Relaxed structures from a DFT study of SiH2OH adsorbed on Mo(321)

They can include metastable forms and reference structures, such as a clean host or a free molecule. Learned potentials proposed many of the starting structures, and made any amorphous part.

A slab (H3Mo66OSi), relaxed in rev-vdW-DF2 with the first 30 atoms held:
71
Lattice="9.9571 0 0 -1.9914 11.1768 0 0 0 25" pbc="T T F"
Mo 0 0 6
Mo 7.966 1.863 6
Mo 5.974 3.726 6
Mo 3.983 5.588 6
Mo 1.991 7.451 6
Mo 0 9.314 6
Mo 2.987 0.532 6.841
Mo 0.996 2.395 6.841
Mo 8.961 4.258 6.841
Mo 6.97 6.121 6.841
Mo 4.978 7.983 6.841
Mo 2.987 9.846 6.841
Mo 5.974 1.065 7.683
Mo 3.983 2.927 7.683
Mo 1.991 4.79 7.683
Mo 0 6.653 7.683
Mo 7.966 8.516 7.683
Mo 5.974 10.379 7.683
Mo 8.961 1.597 8.525
Mo 6.97 3.46 8.525
Mo 4.978 5.322 8.525
Mo 2.987 7.185 8.525
Mo 0.996 9.048 8.525
Mo -0.996 10.911 8.525
Mo 3.983 0.266 9.366
Mo 1.991 2.129 9.366
Mo 0 3.992 9.366
Mo 7.966 5.854 9.366
Mo 5.974 7.717 9.366
Mo 3.983 9.58 9.366
Mo 6.992 0.788 10.215
Mo 4.993 2.653 10.199
Mo 3.006 4.513 10.219
Mo 1.015 6.38 10.216
Mo -0.973 8.24 10.219
Mo 6.991 10.105 10.219
Mo 8.002 3.163 11.042
Mo 0.042 1.315 11.08
Mo 6.017 5.034 11.068
Mo 4.023 6.896 11.07
Mo 2.034 8.759 11.072
Mo 0.038 10.621 11.071
Mo 3.02 1.845 11.912
Mo 1.037 3.712 11.905
Mo -0.961 5.549 11.919
Mo 7.008 7.431 11.907
Mo 5.015 9.279 11.916
Mo 3.018 11.158 11.879
Mo 8.003 0.493 12.747
Mo 5.97 2.39 12.722
Mo 3.993 4.258 12.764
Mo 2.01 6.122 12.773
Mo 0.025 7.97 12.769
Mo 8.004 9.829 12.784
Mo 0.996 1.071 13.49
Mo 6.936 4.825 13.494
Mo 4.949 6.663 13.489
Mo 2.958 8.532 13.492
Mo 1.013 10.407 13.486
Mo 8.92 2.895 13.581
Mo 3.963 1.609 14.239
Mo 1.972 3.451 14.221
Mo -0.023 5.319 14.228
Mo 7.938 7.163 14.23
Mo 5.96 9.009 14.249
Mo 4.066 10.911 14.272
Si 6.906 2.097 15.052
H 8.578 2.289 15.299
H 6.901 0.561 15.73
O 6.339 2.756 16.487
H 6.313 3.73 16.509

A slab (H3Mo66OSi), relaxed in rev-vdW-DF2 with the first 30 atoms held:
71
Lattice="9.9571 0 0 -1.9914 11.1768 0 0 0 25" pbc="T T F"
Mo 0 0 6
Mo 7.966 1.863 6
Mo 5.974 3.726 6
Mo 3.983 5.588 6
Mo 1.991 7.451 6
Mo 0 9.314 6
Mo 2.987 0.532 6.841
Mo 0.996 2.395 6.841
Mo 8.961 4.258 6.841
Mo 6.97 6.121 6.841
Mo 4.978 7.983 6.841
Mo 2.987 9.846 6.841
Mo 5.974 1.065 7.683
Mo 3.983 2.927 7.683
Mo 1.991 4.79 7.683
Mo 0 6.653 7.683
Mo 7.966 8.516 7.683
Mo 5.974 10.379 7.683
Mo 8.961 1.597 8.525
Mo 6.97 3.46 8.525
Mo 4.978 5.322 8.525
Mo 2.987 7.185 8.525
Mo 0.996 9.048 8.525
Mo -0.996 10.911 8.525
Mo 3.983 0.266 9.366
Mo 1.991 2.129 9.366
Mo 0 3.992 9.366
Mo 7.966 5.854 9.366
Mo 5.974 7.717 9.366
Mo 3.983 9.58 9.366
Mo 6.99 0.791 10.219
Mo 5 2.651 10.215
Mo 3.002 4.516 10.199
Mo 1.014 6.376 10.22
Mo -0.976 8.243 10.216
Mo 6.992 10.103 10.219
Mo 6.01 5.026 11.042
Mo 0.038 1.308 11.071
Mo 8.008 3.178 11.08
Mo 4.025 6.897 11.068
Mo 2.031 8.759 11.07
Mo 0.042 10.622 11.072
Mo 3.018 1.843 11.879
Mo 1.029 3.708 11.913
Mo -0.955 5.574 11.905
Mo 7.005 7.412 11.919
Mo 5.016 9.294 11.907
Mo 3.023 11.141 11.916
Mo 6.011 2.356 12.747
Mo 3.978 4.253 12.722
Mo 8.004 0.515 12.784
Mo 2.002 6.12 12.764
Mo 0.018 7.984 12.773
Mo 7.99 9.832 12.769
Mo 1.013 1.093 13.486
Mo 8.962 2.934 13.49
Mo 4.945 6.688 13.493
Mo 2.958 8.526 13.489
Mo 0.966 10.394 13.492
Mo 6.928 4.758 13.581
Mo 1.971 3.472 14.239
Mo -0.02 5.314 14.221
Mo 7.942 7.182 14.228
Mo 5.946 9.027 14.23
Mo 3.968 10.871 14.249
Mo 4.066 1.595 14.272
Si 4.915 3.955 15.051
H 6.585 4.155 15.3
H 4.913 2.417 15.729
O 4.347 4.611 16.487
H 4.327 5.585 16.516

A slab (H3Mo66OSi), relaxed in rev-vdW-DF2 with the first 30 atoms held:
71
Lattice="9.9571 0 0 -1.9914 11.1768 0 0 0 25" pbc="T T F"
Mo 0 0 6
Mo 7.966 1.863 6
Mo 5.974 3.726 6
Mo 3.983 5.588 6
Mo 1.991 7.451 6
Mo 0 9.314 6
Mo 2.987 0.532 6.841
Mo 0.996 2.395 6.841
Mo 8.961 4.258 6.841
Mo 6.97 6.121 6.841
Mo 4.978 7.983 6.841
Mo 2.987 9.846 6.841
Mo 5.974 1.065 7.683
Mo 3.983 2.927 7.683
Mo 1.991 4.79 7.683
Mo 0 6.653 7.683
Mo 7.966 8.516 7.683
Mo 5.974 10.379 7.683
Mo 8.961 1.597 8.525
Mo 6.97 3.46 8.525
Mo 4.978 5.322 8.525
Mo 2.987 7.185 8.525
Mo 0.996 9.048 8.525
Mo -0.996 10.911 8.525
Mo 3.983 0.266 9.366
Mo 1.991 2.129 9.366
Mo 0 3.992 9.366
Mo 7.966 5.854 9.366
Mo 5.974 7.717 9.366
Mo 3.983 9.58 9.366
Mo 6.985 0.784 10.203
Mo 5 2.655 10.222
Mo 3.009 4.516 10.219
Mo 1.015 6.382 10.215
Mo -0.973 8.239 10.218
Mo 6.99 10.102 10.21
Mo 0.04 1.317 11.072
Mo 8.005 3.163 11.053
Mo 6.016 5.036 11.072
Mo 4.022 6.897 11.075
Mo 2.033 8.761 11.078
Mo 0.038 10.617 11.064
Mo 3.01 1.842 11.906
Mo 1.046 3.716 11.907
Mo -0.957 5.553 11.918
Mo 7.012 7.427 11.907
Mo 5.013 9.282 11.918
Mo 3.015 11.154 11.889
Mo 7.989 0.512 12.727
Mo 5.965 2.39 12.707
Mo 3.999 4.25 12.776
Mo 2.02 6.123 12.775
Mo 0.029 7.969 12.774
Mo 7.998 9.822 12.776
Mo 0.996 1.072 13.486
Mo 6.931 4.821 13.483
Mo 4.962 6.675 13.492
Mo 2.95 8.544 13.505
Mo 0.991 10.39 13.497
Mo 8.911 2.907 13.58
Mo 3.94 1.591 14.22
Mo 1.975 3.447 14.229
Mo -0.017 5.325 14.226
Mo 7.946 7.172 14.236
Mo 5.978 9.008 14.242
Mo 4.028 10.937 14.276
Si 8.052 1.097 15.183
H 8.06 2.821 15.246
H 6.445 1.019 15.665
O 8.752 0.631 16.615
H 9.675 0.918 16.731

A slab (H3Mo66OSi), relaxed in rev-vdW-DF2 with the first 30 atoms held:
71
Lattice="9.9571 0 0 -1.9914 11.1768 0 0 0 25" pbc="T T F"
Mo 0 0 6
Mo 7.966 1.863 6
Mo 5.974 3.726 6
Mo 3.983 5.588 6
Mo 1.991 7.451 6
Mo 0 9.314 6
Mo 2.987 0.532 6.841
Mo 0.996 2.395 6.841
Mo 8.961 4.258 6.841
Mo 6.97 6.121 6.841
Mo 4.978 7.983 6.841
Mo 2.987 9.846 6.841
Mo 5.974 1.065 7.683
Mo 3.983 2.927 7.683
Mo 1.991 4.79 7.683
Mo 0 6.653 7.683
Mo 7.966 8.516 7.683
Mo 5.974 10.379 7.683
Mo 8.961 1.597 8.525
Mo 6.97 3.46 8.525
Mo 4.978 5.322 8.525
Mo 2.987 7.185 8.525
Mo 0.996 9.048 8.525
Mo -0.996 10.911 8.525
Mo 3.983 0.266 9.366
Mo 1.991 2.129 9.366
Mo 0 3.992 9.366
Mo 7.966 5.854 9.366
Mo 5.974 7.717 9.366
Mo 3.983 9.58 9.366
Mo 6.99 0.794 10.215
Mo 5.002 2.651 10.218
Mo 3.007 4.514 10.21
Mo 1.01 6.372 10.203
Mo -0.974 8.244 10.222
Mo 6.992 10.104 10.219
Mo 0.039 1.309 11.075
Mo 8.008 3.173 11.078
Mo 6.012 5.029 11.064
Mo 4.023 6.906 11.072
Mo 2.031 8.751 11.053
Mo 0.042 10.624 11.072
Mo 3.029 1.838 11.907
Mo 1.03 3.693 11.917
Mo -0.968 5.566 11.89
Mo 6.993 7.431 11.906
Mo 5.028 9.305 11.907
Mo 3.026 11.142 11.918
Mo 2.016 6.1 12.728
Mo -0.009 7.978 12.708
Mo 7.995 0.535 12.775
Mo 6.003 2.381 12.774
Mo 4.015 4.233 12.775
Mo 7.982 9.838 12.776
Mo 0.979 1.086 13.492
Mo 8.925 2.957 13.505
Mo 6.965 4.802 13.498
Mo 4.98 6.661 13.486
Mo 0.957 10.41 13.483
Mo 2.936 8.496 13.581
Mo 3.963 1.583 14.236
Mo 1.995 3.419 14.241
Mo 7.923 7.179 14.22
Mo 5.958 9.037 14.229
Mo 3.966 10.914 14.226
Mo 0.046 5.348 14.277
Si 2.078 6.684 15.184
H 2.084 8.406 15.249
H 0.475 6.6 15.671
O 2.783 6.211 16.611
H 3.707 6.496 16.726

A slab (H3Mo66OSi), relaxed in rev-vdW-DF2 with the first 30 atoms held:
71
Lattice="9.9571 0 0 -1.9914 11.1768 0 0 0 25" pbc="T T F"
Mo 0 0 6
Mo 7.966 1.863 6
Mo 5.974 3.726 6
Mo 3.983 5.588 6
Mo 1.991 7.451 6
Mo 0 9.314 6
Mo 2.987 0.532 6.841
Mo 0.996 2.395 6.841
Mo 8.961 4.258 6.841
Mo 6.97 6.121 6.841
Mo 4.978 7.983 6.841
Mo 2.987 9.846 6.841
Mo 5.974 1.065 7.683
Mo 3.983 2.927 7.683
Mo 1.991 4.79 7.683
Mo 0 6.653 7.683
Mo 7.966 8.516 7.683
Mo 5.974 10.379 7.683
Mo 8.961 1.597 8.525
Mo 6.97 3.46 8.525
Mo 4.978 5.322 8.525
Mo 2.987 7.185 8.525
Mo 0.996 9.048 8.525
Mo -0.996 10.911 8.525
Mo 3.983 0.266 9.366
Mo 1.991 2.129 9.366
Mo 0 3.992 9.366
Mo 7.966 5.854 9.366
Mo 5.974 7.717 9.366
Mo 3.983 9.58 9.366
Mo 6.995 0.784 10.21
Mo 4.987 2.65 10.179
Mo 3.006 4.521 10.22
Mo 1.015 6.38 10.217
Mo -0.977 8.236 10.217
Mo 6.994 10.099 10.223
Mo 8.004 3.182 11.05
Mo 0.045 1.308 11.069
Mo 6.014 5.03 11.069
Mo 4.029 6.899 11.077
Mo 2.034 8.758 11.074
Mo 0.045 10.616 11.068
Mo 3.019 1.842 11.896
Mo 1.052 3.711 11.904
Mo -0.958 5.55 11.93
Mo 7.011 7.409 11.927
Mo 5.017 9.286 11.916
Mo 3.036 11.142 11.907
Mo 5.97 2.389 12.669
Mo 3.997 4.268 12.749
Mo 8.002 0.498 12.774
Mo 2.01 6.122 12.785
Mo 0.039 7.973 12.765
Mo 8.001 9.83 12.779
Mo 1.012 1.04 13.479
Mo 8.994 2.894 13.528
Mo 4.937 6.684 13.506
Mo 2.974 8.56 13.503
Mo 0.996 10.396 13.495
Mo 6.921 4.835 13.629
Mo 3.952 1.614 14.187
Mo 1.989 3.46 14.214
Mo 0 5.34 14.233
Mo 7.95 7.177 14.244
Mo 5.951 9.036 14.241
Mo 4.064 10.922 14.286
Si 6.937 2.504 14.9
H 8.559 2.587 15.328
H 6.621 4.064 15.417
O 6.449 1.394 16.122
H 7.092 1.185 16.828
